Relaxed crystal structures

FeCrS3 (C2/m), relaxed in r2SCAN:
{"group": "C2/m", "cell": {"a": 15.289, "b": 3.53, "c": 7.052, "beta": 103.67}, "sites": [["Fe", "4i", 0.0855, 0, 0.7999], ["Cr", "4i", 0.3345, 0, 0.6724], ["S", "4i", 0.1703, 0, 0.1053], ["S", "4i", 0.5024, 0, 0.2574], ["S", "4i", 0.8265, 0, 0.4316]]}

FeCr3S6 (P-1), relaxed in r2SCAN:
{"group": "P-1", "cell": {"a": 6.945, "b": 6.031, "c": 10.013, "alpha": 65.43, "beta": 89.67, "gamma": 73.2}, "sites": [["Fe", "2i", 0.263, -0.0022, 0.1166], ["Cr", "1b", 0, 0, 0.5], ["Cr", "1f", 0.5, 0, 0.5], ["Cr", "2i", 0.6692, 0.3427, 0.1599], ["Cr", "2i", 0.8388, 0.6686, 0.3279], ["S", "2i", 0.1622, 0.3488, 0.9016], ["S", "2i", 0.3426, 0.6479, 0.0777], ["S", "2i", 0.99, -0.0015, 0.2564], ["S", "2i", 0.5219, -0.0027, 0.2624], ["S", "2i", 0.1641, 0.3205, 0.4356], ["S", "2i", 0.6767, 0.3219, 0.405]]}

FeCr3S6 (P-1), relaxed in r2SCAN:
{"group": "P-1", "cell": {"a": 7.013, "b": 7.084, "c": 7.735, "alpha": 76.76, "beta": 76.92, "gamma": 90.01}, "sites": [["Fe", "2i", 0.9563, 0.2028, 0.1744], ["Cr", "1d", 0.5, 0, 0], ["Cr", "1e", 0.5, 0.5, 0], ["Cr", "2i", 0.1688, 0.6777, 0.3323], ["Cr", "2i", 0.6634, 0.6803, 0.3342], ["S", "2i", 0.2717, 0.2527, 0.9914], ["S", "2i", 0.7314, 0.2525, 0.9947], ["S", "2i", 0.9156, 0.9004, 0.3363], ["S", "2i", 0.912, 0.4328, 0.3433], ["S", "2i", 0.4179, 0.9045, 0.3241], ["S", "2i", 0.4182, 0.4471, 0.3308]]}

Fe3Cr5S12 (P-1), relaxed in r2SCAN:
{"group": "P-1", "cell": {"a": 7.008, "b": 7.069, "c": 7.755, "alpha": 76.76, "beta": 76.89, "gamma": 89.95}, "sites": [["Fe", "2i", 0.956, 0.1996, 0.1742], ["Cr", "1d", 0.5, 0, 0], ["Fe", "1e", 0.5, 0.5, 0], ["Cr", "2i", 0.1685, 0.6755, 0.332], ["Cr", "2i", 0.6647, 0.6758, 0.3326], ["S", "2i", 0.2668, 0.2509, 0.9949], ["S", "2i", 0.7348, 0.251, 0.9957], ["S", "2i", 0.9151, 0.8977, 0.3365], ["S", "2i", 0.9125, 0.4311, 0.3438], ["S", "2i", 0.4187, 0.902, 0.3226], ["S", "2i", 0.4172, 0.4404, 0.3345]]}

Fe3Cr5S12 (P1), relaxed in r2SCAN:
{"group": "P1", "cell": {"a": 6.979, "b": 7.064, "c": 7.78, "alpha": 76.82, "beta": 77.1, "gamma": 90.01}, "sites": [["Fe", "1a", 0.9563, 0.2028, 0.1744], ["Fe", "1a", 0.0417, 0.7954, 0.8221], ["Fe", "1a", 0.6588, 0.6909, 0.3325], ["Cr", "1a", 0.5003, -0.003, -0.0054], ["Cr", "1a", 0.4998, 0.4948, -0.0016], ["Cr", "1a", 0.8298, 0.3206, 0.6658], ["Cr", "1a", 0.1671, 0.6708, 0.3295], ["Cr", "1a", 0.3351, 0.3192, 0.6639], ["S", "1a", 0.2699, 0.2493, 0.9883], ["S", "1a", 0.732, 0.7455, 0.0008], ["S", "1a", 0.7328, 0.2491, 0.9908], ["S", "1a", 0.2648, 0.7436, 0.0055], ["S", "1a", 0.9123, 0.9012, 0.3331], ["S", "1a", 0.0835, 0.0979, 0.6589], ["S", "1a", 0.9091, 0.4304, 0.3413], ["S", "1a", 0.0865, 0.5664, 0.6525], ["S", "1a", 0.413, 0.9075, 0.3206], ["S", "1a", 0.5803, 0.092, 0.6748], ["S", "1a", 0.4178, 0.4419, 0.3306], ["S", "1a", 0.5795, 0.5533, 0.672]]}

Fe3Cr5S12 (P-3), relaxed in r2SCAN:
{"group": "P-3", "cell": {"a": 5.982, "c": 11.307}, "sites": [["Fe", "1a", 0, 0, 0], ["Cr", "1b", 0, 0, 0.5], ["Fe", "2d", "1/3", "2/3", 0.2497], ["Cr", "2d", "1/3", "2/3", 0.5104], ["Cr", "2d", "1/3", "2/3", 0.989], ["S", "6g", 0.0142, 0.3429, 0.1187], ["S", "6g", 0.3413, 0.0116, 0.6183]]}

Fe3Cr5S12 (P3), relaxed in r2SCAN:
{"group": "P3", "cell": {"a": 5.987, "c": 11.224}, "sites": [["Cr", "1a", 0, 0, 0], ["Cr", "1a", 0, 0, 0.4961], ["Fe", "1b", "1/3", "2/3", 0.2479], ["Fe", "1c", "2/3", "1/3", 0.7442], ["Cr", "1b", "1/3", "2/3", 0.5061], ["Cr", "1c", "2/3", "1/3", 0.4862], ["Fe", "1b", "1/3", "2/3", 0.9803], ["Cr", "1c", "2/3", "1/3", 0.0095], ["S", "3d", 0.0106, 0.339, 0.1186], ["S", "3d", 0.9845, 0.6586, 0.8782], ["S", "3d", 0.3387, 0.0114, 0.6144], ["S", "3d", 0.6616, 0.9895, 0.3791]]}
